Relaxed structures: Pm-3n Nb3Ge(111) on Fm-3m ZrO2(111)

1 cell of Nb3Ge(111) on 4 of ZrO2(111), with [01-1] along [10-1]; the film is strained by −1.0% and −1.0% in the plane and +0.9% along its normal. The learned potential PET-MAD placed the film on the substrate, for up to three pairs of terminations. DFT then relaxed up to 6 Å on each side of the interface, with the rest of the substrate held and the rest of the film rigid, and the same atoms of each slab alone.

The interface (8 Ge, 24 Nb, 56 O and 28 Zr atoms), relaxed in r2SCAN+rVV10:
116
Lattice="7.1852 0 0 -3.5926 6.2226 0 0 0 46.08" pbc="T T F"
O 0.003 2.074 6.984
O 3.596 2.074 6.984
O -1.793 5.186 6.984
O 1.799 5.186 6.984
Zr 1.795 3.103 7.778
Zr 5.387 3.103 7.778
Zr -0.002 6.214 7.778
Zr 3.591 6.214 7.778
O 1.798 1.035 8.518
O 5.391 1.035 8.518
O 0.002 4.146 8.518
O 3.595 4.146 8.518
O -1.796 3.109 9.926
O 1.797 3.109 9.926
O -3.592 6.221 9.926
O 0.001 6.221 9.926
Zr 1.792 1.035 10.671
Zr 5.385 1.035 10.671
Zr -0.005 4.146 10.671
Zr 3.588 4.146 10.671
O 0.001 2.072 11.4
O 3.593 2.072 11.4
O -1.796 5.184 11.4
O 1.797 5.184 11.4
O 1.796 1.037 12.87
O 5.389 1.037 12.87
O 0 4.148 12.87
O 3.593 4.148 12.87
Zr 0 2.074 13.604
Zr 3.593 2.074 13.604
Zr -1.796 5.186 13.604
Zr 1.796 5.186 13.604
O 0 0 14.337
O 3.593 0 14.337
O -1.796 3.111 14.337
O 1.796 3.111 14.337
O 0 2.074 15.803
O 3.593 2.074 15.803
O -1.796 5.186 15.803
O 1.796 5.186 15.803
Zr 0 0 16.537
Zr 3.593 0 16.537
Zr -1.796 3.111 16.537
Zr 1.796 3.111 16.537
O 1.796 1.037 17.27
O 5.389 1.037 17.27
O 0 4.148 17.27
O 3.593 4.148 17.27
O 0 0 18.737
O 3.593 0 18.737
O -1.796 3.111 18.737
O 1.796 3.111 18.737
Zr 1.796 1.037 19.47
Zr 5.389 1.037 19.47
Zr 0 4.148 19.47
Zr 3.593 4.148 19.47
O 0 2.074 20.203
O 3.593 2.074 20.203
O -1.796 5.186 20.203
O 1.796 5.186 20.203
O 3.592 4.148 21.601
O 1.709 1.087 21.707
O 5.475 1.089 21.707
O 0.002 4.048 21.706
Zr 0 2.075 22.397
Zr 3.596 2.068 22.409
Zr -1.793 5.192 22.409
Zr 1.789 5.186 22.409
O 3.592 0 22.874
O 1.921 3.174 23.227
O 5.273 3.189 23.225
O 3.585 6.083 23.225
O 0 2.073 24.488
O 3.622 1.887 24.647
O -1.648 5.303 24.65
O 1.621 5.257 24.649
Zr 5.353 3.079 25.325
Zr 1.784 3.159 25.327
Zr -3.546 6.21 25.326
Zr 3.593 0.001 25.469
O 3.592 4.148 25.808
O 5.613 1.046 26.239
O 1.68 1.229 26.237
O -0.105 3.95 26.237
Nb 5.205 0.461 28.207
Nb 2.386 1.163 28.208
Nb -0.404 4.596 28.208
Ge 0.001 2.071 29.196
Nb 4.427 2.599 29.603
Nb 1.836 4.191 29.6
Nb -2.672 5.643 29.597
Ge 0 6.22 30.483
Nb 6.299 0.474 31.186
Nb 1.828 2.104 31.185
Nb -0.935 3.64 31.182
Ge 3.595 4.149 31.931
Nb 4.511 1.591 32.624
Nb 0.918 4.634 32.63
Nb -1.831 6.218 32.636
Ge 0.008 2.07 33.417
Nb -1.786 4.159 34.15
Nb 2.686 5.696 34.148
Nb 2.713 2.578 34.15
Ge 0.007 6.218 34.901
Nb 0.927 0.494 35.647
Nb 5.365 2.063 35.646
Nb 0.911 3.657 35.648
Ge 3.6 4.145 36.344
Nb 2.741 1.609 37.161
Nb -0.959 4.673 37.161
Nb 1.825 6.159 37.161
Ge 0.004 2.073 37.691
Nb 4.624 2.672 38.555
Nb 1.807 3.995 38.551
Nb -2.826 5.778 38.553
Ge 3.595 0.004 39.148

The strained slab of Pm-3n Nb3Ge(111) alone (8 Ge and 24 Nb atoms), relaxed in r2SCAN+rVV10:
32
Lattice="7.1852 0 0 -3.5926 6.2226 0 0 0 24" pbc="T T F"
Nb 5.234 0.248 6.589
Nb 2.573 1.296 6.585
Nb -0.6 4.688 6.585
Ge 0.006 2.076 7.302
Nb 4.391 2.539 7.918
Nb 1.799 4.263 7.917
Nb -2.59 5.649 7.917
Ge 3.594 0 8.803
Nb 6.277 0.484 9.385
Nb 1.839 2.081 9.39
Nb -0.915 3.658 9.387
Ge 3.597 4.15 10.204
Nb 1.765 0.006 10.913
Nb 4.52 1.583 10.91
Nb 0.909 4.632 10.907
Ge 0.006 2.07 11.679
Nb 2.711 2.578 12.412
Nb -1.788 4.159 12.411
Nb 2.684 5.695 12.409
Ge 0.006 6.217 13.163
Nb 0.925 0.494 13.909
Nb 5.363 2.062 13.908
Nb 0.909 3.656 13.91
Ge 3.598 4.144 14.605
Nb 2.739 1.608 15.423
Nb -0.961 4.673 15.423
Nb 1.823 6.159 15.423
Ge 0.002 2.072 15.953
Nb 4.622 2.671 16.817
Nb 1.805 3.995 16.813
Nb -2.828 5.777 16.815
Ge 3.593 0.004 17.41

The interface (8 Ge, 24 Nb, 56 O and 28 Zr atoms), relaxed in r2SCAN+rVV10:
116
Lattice="7.1852 0 0 -3.5926 6.2226 0 0 0 44.8" pbc="T T F"
O 0.003 2.074 6.616
O 3.596 2.074 6.616
O -1.793 5.186 6.616
O 1.799 5.186 6.616
Zr 1.795 3.103 7.411
Zr 5.387 3.103 7.411
Zr -0.002 6.214 7.411
Zr 3.591 6.214 7.411
O 1.798 1.035 8.151
O 5.391 1.035 8.151
O 0.002 4.146 8.151
O 3.595 4.146 8.151
O -1.796 3.109 9.558
O 1.797 3.109 9.558
O -3.592 6.221 9.558
O 0.001 6.221 9.558
Zr 1.792 1.035 10.304
Zr 5.385 1.035 10.304
Zr -0.005 4.146 10.304
Zr 3.588 4.146 10.304
O 0.001 2.072 11.033
O 3.593 2.072 11.033
O -1.796 5.184 11.033
O 1.797 5.184 11.033
O 1.796 1.037 12.503
O 5.389 1.037 12.503
O 0 4.148 12.503
O 3.593 4.148 12.503
Zr 0 2.074 13.236
Zr 3.593 2.074 13.236
Zr -1.796 5.186 13.236
Zr 1.796 5.186 13.236
O 0 0 13.969
O 3.593 0 13.969
O -1.796 3.111 13.969
O 1.796 3.111 13.969
O 0 2.074 15.436
O 3.593 2.074 15.436
O -1.796 5.186 15.436
O 1.796 5.186 15.436
Zr 0 0 16.169
Zr 3.593 0 16.169
Zr -1.796 3.111 16.169
Zr 1.796 3.111 16.169
O 1.796 1.037 16.903
O 5.389 1.037 16.903
O 0 4.148 16.903
O 3.593 4.148 16.903
O 0 0 18.369
O 3.593 0 18.369
O -1.796 3.111 18.369
O 1.796 3.111 18.369
Zr 1.796 1.037 19.103
Zr 5.389 1.037 19.103
Zr 0 4.148 19.103
Zr 3.593 4.148 19.103
O 0 2.074 19.836
O 3.593 2.074 19.836
O -1.796 5.186 19.836
O 1.796 5.186 19.836
O 0 4.15 21.235
O 1.883 1.087 21.337
O 5.302 1.084 21.338
O 3.593 4.049 21.34
Zr 3.592 2.074 22.005
Zr 0.001 2.068 22.051
Zr -1.802 5.186 22.052
Zr 1.8 5.19 22.051
O 0 0.001 22.495
O -1.676 3.173 22.859
O 1.681 3.181 22.859
O -0.006 6.089 22.861
O 3.593 2.076 24.103
O 0.015 1.884 24.297
O -1.972 5.264 24.295
O 1.955 5.293 24.292
Zr 3.624 0.029 24.96
Zr 1.807 3.069 24.959
Zr 5.35 3.123 24.962
Zr 3.592 6.221 25.129
O 0.001 4.15 25.384
O 2.039 1.09 25.885
O 5.217 1.217 25.883
O 3.518 3.91 25.887
Ge -0.005 4.138 27.541
Nb 1.625 0.428 27.846
Nb 6.002 1.184 27.84
Nb 3.142 4.6 27.845
Ge 3.592 2.074 28.917
Nb 0.87 2.525 29.401
Nb -1.841 4.207 29.399
Nb 0.964 5.709 29.399
Ge 3.589 6.22 30.217
Nb 2.674 0.468 30.918
Nb 5.432 2.08 30.922
Nb 2.662 3.667 30.923
Ge -0.003 4.147 31.661
Nb 5.343 0.002 32.399
Nb 0.913 1.593 32.397
Nb 4.505 4.631 32.398
Ge 3.588 2.069 33.164
Nb -0.904 2.573 33.901
Nb 1.804 4.151 33.9
Nb -0.917 5.708 33.898
Ge 3.587 6.217 34.616
Nb 4.522 0.52 35.412
Nb 1.774 2.038 35.411
Nb 4.466 3.655 35.414
Ge -0.004 4.146 36.006
Nb -0.837 1.604 36.943
Nb 2.615 4.698 36.937
Nb -1.801 6.137 36.94
Ge 3.586 2.071 37.501
Nb 0.999 2.801 38.244
Nb -1.677 3.95 38.241
Nb 0.657 5.693 38.244

The strained slab of Pm-3n Nb3Ge(111) alone (8 Ge and 24 Nb atoms), relaxed in r2SCAN+rVV10:
32
Lattice="7.1852 0 0 -3.5926 6.2226 0 0 0 24" pbc="T T F"
Ge -0.002 4.138 6.6
Nb 1.786 0.161 7.202
Nb 6.153 1.439 7.193
Nb 2.855 4.585 7.194
Ge 3.595 2.063 8.003
Nb 0.846 2.505 8.561
Nb -1.845 4.213 8.556
Nb 0.991 5.691 8.559
Ge 3.59 6.21 9.404
Nb 2.687 0.452 10.068
Nb 5.435 2.085 10.078
Nb 2.652 3.645 10.073
Ge 0 4.138 10.859
Nb 0.916 1.567 11.56
Nb 4.498 4.63 11.561
Nb 1.768 6.218 11.559
Ge 3.594 2.061 12.329
Nb -0.899 2.565 13.066
Nb 1.81 4.142 13.065
Nb -0.912 5.7 13.063
Ge 3.593 6.208 13.781
Nb 4.527 0.512 14.577
Nb 1.779 2.029 14.576
Nb 4.471 3.647 14.58
Ge 0.001 4.138 15.171
Nb -0.832 1.596 16.108
Nb 2.62 4.689 16.102
Nb -1.796 6.129 16.105
Ge 3.591 2.063 16.667
Nb 1.004 2.793 17.41
Nb -1.671 3.942 17.406
Nb 0.663 5.685 17.409
